Relaxed point defects in ZnBe3Cd4S8 (Pc)

Each is one defect in a periodic cell, named by the atoms that it adds and removes. Nearby atoms may have rearranged, and its site needn't be the most stable one. Unless it was free, the lattice is the bulk crystal's, which may come from another functional.

Na in place of one Cd atom (Be12Cd15NaS32Zn4, charge +1), loosely relaxed in r2SCAN+rVV10:
64
Lattice="7.7471 -6.4996 0.004 7.7471 6.4996 0.004 -0.0002 0 12.4672" pbc="T T T"
Cd 12.596 -2.22 0.007
Cd 6.657 1.032 0.03
Cd 4.827 -2.228 0.081
S 10.757 0.752 2.103
S 8.437 3.693 2.166
S 8.418 -2.435 2.277
S 6.304 -5.227 2.425
S 12.787 -2.065 2.494
S 6.235 1.129 2.532
S 4.997 -2.02 2.572
Cd 8.504 0.002 3.028
Be 12.493 0.022 3.014
Be 6.655 3.144 3.04
Na 8.097 6.067 3.015
Be 6.655 -3.283 3.083
Cd 10.683 3.105 3.102
Cd 10.63 -3.169 3.194
S 2.74 0.714 3.321
Be 4.774 -0.108 3.432
S 6.958 3.281 5.13
S 6.995 -3.378 5.161
S 12.322 0.069 5.153
S 1.782 0.279 5.173
S 4.975 -0.19 5.467
S 8.996 0.17 5.547
S 10.62 3.579 5.611
S 10.704 -2.837 5.71
Zn 8.887 -4.15 6.191
Be 3.21 -0.95 6.216
Be 10.717 -0.807 6.2
Cd 4.955 2.185 6.212
Zn 8.767 2.366 6.243
Cd 14.106 -1.146 6.292
Cd 12.669 2.302 6.257
Cd 7.074 -1.181 6.358
S 3.137 -0.783 8.33
S 10.874 -0.717 8.354
S 8.505 -4.089 8.482
S 8.479 2.495 8.52
S 5.082 2.085 8.722
S 12.865 2.089 8.735
S 6.559 -1.164 8.802
S 6.501 5.356 8.75
Be 6.747 -3.206 9.345
Cd 10.725 -3.09 9.257
Cd 0.928 0.023 9.311
Be 4.864 0.042 9.283
Be 12.561 0.086 9.347
Be 6.71 3.284 9.327
Cd 10.743 3.352 9.301
Cd 8.687 0.124 9.373
S 6.853 -3.203 11.419
S 4.569 0.03 11.398
S 12.289 0.035 11.434
S 6.848 3.276 11.387
S 10.532 -3.531 11.819
Be 2.826 0.962 11.835
S 10.595 2.938 11.794
S 1.124 -0.117 11.878
S 8.868 -0.062 11.873
Cd 6.635 -5.469 12.446
Be 10.644 0.936 12.444
Zn 8.726 4.09 12.425
Zn 8.671 -2.29 12.458

Na in place of one Cd atom (Be12Cd15NaS32Zn4, charge +3), loosely relaxed in r2SCAN+rVV10:
64
Lattice="7.7471 -6.4996 0.004 7.7471 6.4996 0.004 -0.0002 0 12.4672" pbc="T T T"
Cd 4.876 -1.982 0.042
Cd 6.596 -5.349 0.061
Cd 12.682 -2.316 0.088
Zn 8.664 -2.205 0.073
Be 10.801 1.036 0.063
Zn 8.869 4.332 0.12
S 7.543 1.328 0.524
S 3.173 0.869 2.124
S 10.944 0.877 2.195
S 8.436 -2.418 2.351
S 8.54 4.184 2.408
S 5.091 -2.028 2.538
S 6.5 -5.271 2.575
S 12.827 -2.01 2.567
Cd 10.715 -3.346 3.15
Be 6.686 -3.272 3.212
Be 12.615 0.031 3.179
Cd 0.937 0.124 3.161
Cd 10.726 3.176 3.194
Be 4.35 -0.317 3.27
Cd 9.095 -0.277 3.341
Be 6.813 3.809 3.341
S 6.837 3.139 5.222
S 6.833 -3.312 5.261
S 12.337 -0.077 5.287
S 4.46 -0.034 5.271
S 10.463 -2.945 5.624
S 1.081 0.061 5.682
S 10.558 3.52 5.671
S 8.868 0.079 5.765
Cd 6.57 -1.034 6.166
Zn 8.66 -4.218 6.314
Be 2.814 -0.975 6.254
Be 10.71 -0.974 6.266
Cd 4.731 2.269 6.251
Zn 8.718 2.351 6.282
Cd 12.571 2.186 6.365
Cd 6.662 5.446 6.383
S 2.961 -0.925 8.354
S 10.972 -0.93 8.406
S 8.432 -4.062 8.599
S 8.451 2.345 8.605
S 6.361 -1.223 8.709
Cd 8.675 -0.182 8.731
S 5.009 2.006 8.738
S 12.815 2 8.845
S 6.499 5.22 8.941
Be 6.669 3.172 9.215
Be 4.533 -0.036 9.306
Be 6.68 -3.23 9.393
Cd 10.656 -3.241 9.442
Cd 0.887 0.052 9.413
Cd 10.698 3.268 9.443
Be 12.583 -0.003 9.452
Na 6.678 0.591 10.64
S 4.318 0.112 11.37
S 6.861 -3.08 11.471
S 12.326 -0.024 11.547
S 7.097 3.008 11.737
S 1.02 0.009 11.939
S 8.953 0.17 11.94
S 10.529 -3.421 11.955
S 10.656 3.03 11.958
Be 2.804 1.004 12.415

Na in place of one Cd atom (Be12Cd15NaS32Zn4, charge +2, atomic moments summing to 0.7 μB), relaxed in r2SCAN+rVV10:
64
Lattice="7.7471 -6.4996 0.004 7.7471 6.4996 0.004 -0.0002 0 12.4672" pbc="T T T"
Cd 6.61 -5.416 0.042
Cd 12.635 -2.251 0.044
Cd 4.81 -2.09 0.036
Zn 8.686 4.233 0.009
Zn 8.686 -2.404 0.127
Be 10.808 1.013 0.113
S 7.566 0.655 0.974
S 3.22 0.846 2.128
S 11 0.865 2.209
S 8.523 4.115 2.333
S 8.499 -2.502 2.412
S 5.119 -2.063 2.529
S 12.827 -2.011 2.535
S 6.537 -5.308 2.571
Cd 0.976 0.06 3.101
Cd 10.766 -3.356 3.188
Be 6.731 -3.308 3.216
Cd 8.87 -0.115 3.155
Be 12.632 0.015 3.176
Cd 10.724 3.161 3.168
Be 4.389 -0.348 3.27
Be 6.807 3.782 3.291
S 6.834 3.148 5.186
S 6.83 -3.305 5.274
S 12.33 -0.06 5.271
S 4.515 -0.038 5.271
S 1.121 0.078 5.632
S 10.548 3.546 5.647
S 10.488 -2.95 5.659
S 8.873 0.1 5.658
Be 2.843 -0.951 6.248
Cd 6.631 -1.027 6.225
Be 10.68 -0.95 6.224
Zn 8.663 -4.214 6.312
Cd 12.553 2.203 6.345
Cd 4.764 2.266 6.295
Zn 8.709 2.353 6.265
Cd 6.682 5.477 6.304
S 2.995 -0.853 8.346
S 10.927 -0.86 8.385
S 8.438 -4.03 8.599
S 8.429 2.452 8.575
S 6.419 -1.142 8.779
Cd 8.676 -0.029 8.831
S 5.039 2.063 8.761
S 12.798 2.092 8.825
S 6.474 5.346 8.808
Be 4.6 0.028 9.31
Be 6.696 -3.188 9.399
Cd 10.674 -3.202 9.407
Cd 0.879 0.072 9.418
Be 12.576 0.076 9.396
Be 6.678 3.329 9.407
Cd 10.672 3.331 9.43
Na 6.713 0.755 10.92
S 4.329 0.025 11.368
S 6.84 -3.12 11.485
S 12.292 0.036 11.496
S 6.883 3.274 11.484
S 10.55 -3.502 11.92
S 1.048 -0.024 11.94
S 10.549 2.977 11.937
S 8.973 -0.022 12.129
Be 2.84 0.947 12.412

Na in place of one Cd atom (Be12Cd15NaS32Zn4, charge -1), relaxed in r2SCAN+rVV10:
64
Lattice="7.7471 -6.4996 0.004 7.7471 6.4996 0.004 -0.0002 0 12.4672" pbc="T T T"
Na 6.687 0.899 0.025
S 3.129 0.792 2.116
S 10.882 0.793 2.124
S 8.467 -2.456 2.297
S 8.451 4.033 2.291
S 6.502 -5.339 2.524
S 5.08 -2.068 2.5
S 12.825 -2.074 2.503
S 6.483 1.163 2.6
Be 6.711 -3.292 3.108
Cd 10.707 -3.35 3.07
Cd 0.931 -0.065 3.061
Be 4.844 -0.028 3.115
Cd 8.643 -0.03 3.055
Be 12.567 -0.047 3.097
Be 6.698 3.173 3.135
Cd 10.703 3.157 3.058
S 6.863 -3.271 5.196
S 4.558 -0.067 5.23
S 12.318 -0.039 5.215
S 6.863 3.256 5.218
S 10.551 -2.945 5.595
S 1.167 0.107 5.593
S 8.92 0.09 5.609
S 10.539 3.548 5.581
Zn 8.707 -4.175 6.237
Cd 6.699 -0.975 6.23
Be 2.903 -0.943 6.201
Be 10.669 -0.933 6.213
Cd 4.834 2.22 6.233
Cd 12.568 2.243 6.248
Zn 8.701 2.313 6.233
Cd 6.697 5.544 6.225
S 3.101 -0.812 8.329
S 10.871 -0.788 8.359
S 8.466 -4.035 8.536
S 8.468 2.457 8.526
S 6.496 -1.141 8.747
S 5.065 2.084 8.72
S 12.818 2.092 8.739
S 6.505 5.361 8.733
Be 6.712 -3.181 9.348
Be 4.787 0.047 9.334
Be 12.583 0.052 9.33
Cd 10.711 -3.138 9.353
Cd 0.929 0.058 9.352
Cd 8.663 0.07 9.386
Be 6.716 3.314 9.356
Cd 10.693 3.354 9.365
S 6.882 -3.19 11.43
S 4.504 0.034 11.389
S 12.372 0.045 11.443
S 6.877 3.231 11.394
S 10.563 -3.562 11.855
S 1.144 -0.097 11.874
S 8.992 -0.099 11.856
S 10.568 2.94 11.866
Be 2.928 0.909 12.402
Be 10.705 0.9 12.419
Zn 8.669 4.146 12.439
Cd 6.705 -5.475 12.464
Zn 8.746 -2.283 12.457
Cd 12.639 -2.264 12.459
Cd 4.836 -2.172 12.462
